Relaxed structures: I4/mmm Na2HgO2(001) on P63/mmc InSe(0001)

6 cells of Na2HgO2(001) on 5 of InSe(0001), with [100] along [1-100]; the film is strained by +4.1% and +0.2% in the plane and −0.3% along its normal. The learned potential PET-MAD placed the film on the substrate, for up to three pairs of terminations. DFT then relaxed up to 6 Å on each side of the interface, with the rest of the substrate held and the rest of the film rigid, and the same atoms of each slab alone.

The interface (18 Hg, 30 In, 36 Na, 36 O and 30 Se atoms), relaxed in r2SCAN+rVV10:
150
Lattice="0 6.9726 0 -10.0641 -3.4863 0 0 0 57.6" pbc="T T F"
Se -10.058 -1.156 7.292
Se -6.032 -1.156 7.292
Se -8.045 2.33 7.292
Se -4.019 2.33 7.292
Se -2.006 5.816 7.292
In -8.045 -2.317 8.561
In -10.058 1.17 8.561
In -6.033 1.17 8.561
In -2.007 1.17 8.561
In -4.02 4.656 8.561
In -8.051 -2.324 11.359
In -6.038 1.162 11.359
In -2.013 1.162 11.359
In -4.026 4.648 11.359
In 0 4.648 11.359
Se -6.038 -1.162 12.627
Se -8.051 2.324 12.627
Se -4.026 2.324 12.627
Se 0 2.324 12.627
Se -2.013 5.811 12.627
Se -8.051 -2.324 15.756
Se -6.038 1.162 15.756
Se -2.013 1.162 15.756
Se -4.026 4.648 15.756
Se 0 4.648 15.756
In -6.038 -1.162 17.023
In -8.051 2.324 17.023
In -4.026 2.324 17.023
In 0 2.324 17.023
In -2.013 5.811 17.023
In -6.038 -1.162 19.814
In -8.051 2.324 19.814
In -4.026 2.324 19.814
In 0 2.324 19.814
In -2.013 5.811 19.814
Se -8.051 -2.324 21.082
Se -6.038 1.162 21.082
Se -2.013 1.162 21.082
Se -4.026 4.648 21.082
Se 0 4.648 21.082
Se -6.038 -1.162 24.211
Se -8.051 2.324 24.211
Se -4.026 2.324 24.211
Se 0 2.324 24.211
Se -2.013 5.811 24.211
In -8.052 -2.322 25.473
In -6.038 1.161 25.476
In -2.012 1.163 25.474
In -4.026 4.649 25.474
In 0 4.647 25.476
In -8.055 -2.337 28.262
In -6.026 1.136 28.264
In -1.997 1.146 28.263
In -4.044 4.63 28.263
In -0.009 4.621 28.264
Se -6.046 -1.175 29.545
Se -8.05 2.306 29.501
Se -4.016 2.309 29.522
Se -2.022 5.794 29.514
Se -10.06 -1.174 29.55
Na -8.128 -0.985 32.454
Na -4.766 -0.984 32.471
Na -8.13 2.499 32.512
Na -4.783 2.501 32.495
Na -1.426 2.501 32.465
Na -1.412 5.987 32.5
O -9.804 -2.729 32.792
O -9.806 0.752 32.788
O -6.449 0.754 32.788
O -3.093 0.757 32.789
O -6.452 4.245 32.791
O -3.098 4.242 32.789
Hg -9.811 -2.731 34.771
Hg -9.812 0.746 34.768
Hg -6.456 0.747 34.769
Hg -3.1 0.752 34.769
Hg -6.458 4.241 34.771
Hg -3.104 4.237 34.769
O -9.818 -2.738 36.748
O -9.818 0.746 36.745
O -6.463 0.746 36.745
O -3.108 0.747 36.746
O -6.463 4.234 36.748
O -3.108 4.233 36.746
Na -8.14 -0.996 37.109
Na -4.785 -0.995 37.108
Na -8.14 2.49 37.107
Na -4.785 2.491 37.108
Na -1.431 2.491 37.108
Na -1.43 5.976 37.107
Na -9.816 -2.739 39.038
Na -9.816 0.747 39.038
Na -6.462 0.747 39.038
Na -3.107 0.747 39.038
Na -6.462 4.234 39.038
Na -3.107 4.234 39.038
O -8.139 -0.996 39.401
O -4.784 -0.996 39.401
O -8.139 2.491 39.401
O -4.784 2.491 39.401
O -1.43 2.491 39.401
O -1.43 5.977 39.401
Hg -8.139 -0.996 41.395
Hg -4.785 -0.996 41.395
Hg -8.139 2.49 41.395
Hg -4.785 2.49 41.395
Hg -1.43 2.49 41.395
Hg -1.43 5.977 41.395
O -8.139 -0.996 43.389
O -4.784 -0.996 43.389
O -8.139 2.491 43.389
O -4.784 2.491 43.389
O -1.43 2.491 43.389
O -1.43 5.977 43.389
Na -9.816 -2.739 43.752
Na -9.816 0.747 43.752
Na -6.462 0.747 43.752
Na -3.107 0.747 43.752
Na -6.462 4.234 43.752
Na -3.107 4.234 43.752
Na -8.139 -0.996 45.673
Na -4.784 -0.996 45.673
Na -8.139 2.491 45.673
Na -4.784 2.491 45.673
Na -1.43 2.491 45.673
Na -1.43 5.977 45.673
O -9.818 -2.739 46.025
O -9.818 0.747 46.025
O -6.464 0.747 46.025
O -3.109 0.747 46.025
O -6.464 4.234 46.025
O -3.109 4.234 46.025
Hg -9.811 -2.739 48.006
Hg -9.811 0.747 48.006
Hg -6.457 0.747 48.006
Hg -3.102 0.747 48.006
Hg -6.457 4.234 48.006
Hg -3.102 4.234 48.006
O -9.802 -2.738 49.995
O -9.802 0.748 49.995
O -6.447 0.748 49.995
O -3.092 0.748 49.995
O -6.447 4.234 49.995
O -3.092 4.234 49.995
Na -8.128 -0.996 50.296
Na -4.774 -0.996 50.296
Na -8.128 2.491 50.296
Na -4.774 2.491 50.296
Na -1.419 2.491 50.296
Na -1.419 5.977 50.296

The strained slab of I4/mmm Na2HgO2(001) alone (18 Hg, 36 Na and 36 O atoms), relaxed in r2SCAN+rVV10:
90
Lattice="0 6.9726 0 -10.0641 -3.4863 0 0 0 32" pbc="T T F"
Na -8.133 -0.998 7.091
Na -4.779 -0.998 7.091
Na -8.133 2.488 7.091
Na -4.779 2.488 7.091
Na -1.424 2.488 7.091
Na -1.424 5.974 7.091
O -9.809 -2.741 7.396
O -9.809 0.745 7.396
O -6.455 0.745 7.396
O -3.1 0.745 7.396
O -6.455 4.231 7.396
O -3.1 4.231 7.396
Hg -9.814 -2.742 9.377
Hg -9.814 0.744 9.377
Hg -6.46 0.744 9.377
Hg -3.105 0.745 9.377
Hg -6.46 4.231 9.377
Hg -3.105 4.231 9.377
O -9.82 -2.743 11.353
O -9.82 0.743 11.353
O -6.465 0.743 11.353
O -3.11 0.744 11.353
O -6.465 4.23 11.353
O -3.11 4.23 11.353
Na -8.142 -1 11.717
Na -4.787 -1 11.717
Na -8.142 2.486 11.717
Na -4.787 2.486 11.717
Na -1.433 2.486 11.717
Na -1.433 5.972 11.717
Na -9.82 -2.743 13.642
Na -9.82 0.744 13.642
Na -6.465 0.744 13.642
Na -3.111 0.744 13.642
Na -6.465 4.23 13.642
Na -3.111 4.23 13.642
O -8.142 -1 14.005
O -4.788 -1 14.005
O -8.142 2.487 14.005
O -4.788 2.487 14.005
O -1.433 2.487 14.005
O -1.433 5.973 14.005
Hg -8.143 -1 15.998
Hg -4.788 -1 15.998
Hg -8.143 2.486 15.998
Hg -4.788 2.486 15.998
Hg -1.433 2.486 15.998
Hg -1.433 5.973 15.998
O -8.142 -0.999 17.992
O -4.788 -0.999 17.992
O -8.142 2.487 17.992
O -4.788 2.487 17.992
O -1.433 2.487 17.992
O -1.433 5.973 17.992
Na -9.82 -2.743 18.356
Na -9.82 0.744 18.356
Na -6.465 0.744 18.356
Na -3.11 0.744 18.356
Na -6.465 4.23 18.356
Na -3.11 4.23 18.356
Na -8.142 -1 20.277
Na -4.788 -1 20.277
Na -8.142 2.487 20.277
Na -4.788 2.487 20.277
Na -1.433 2.487 20.277
Na -1.433 5.973 20.277
O -9.822 -2.743 20.629
O -9.822 0.744 20.629
O -6.467 0.744 20.629
O -3.112 0.744 20.629
O -6.467 4.23 20.629
O -3.112 4.23 20.629
Hg -9.815 -2.743 22.609
Hg -9.815 0.743 22.609
Hg -6.46 0.743 22.609
Hg -3.105 0.743 22.609
Hg -6.46 4.23 22.609
Hg -3.105 4.23 22.609
O -9.805 -2.742 24.599
O -9.805 0.744 24.599
O -6.45 0.744 24.599
O -3.096 0.744 24.599
O -6.45 4.23 24.599
O -3.096 4.23 24.599
Na -8.132 -0.999 24.9
Na -4.777 -0.999 24.9
Na -8.132 2.487 24.9
Na -4.777 2.487 24.9
Na -1.422 2.487 24.9
Na -1.422 5.973 24.9
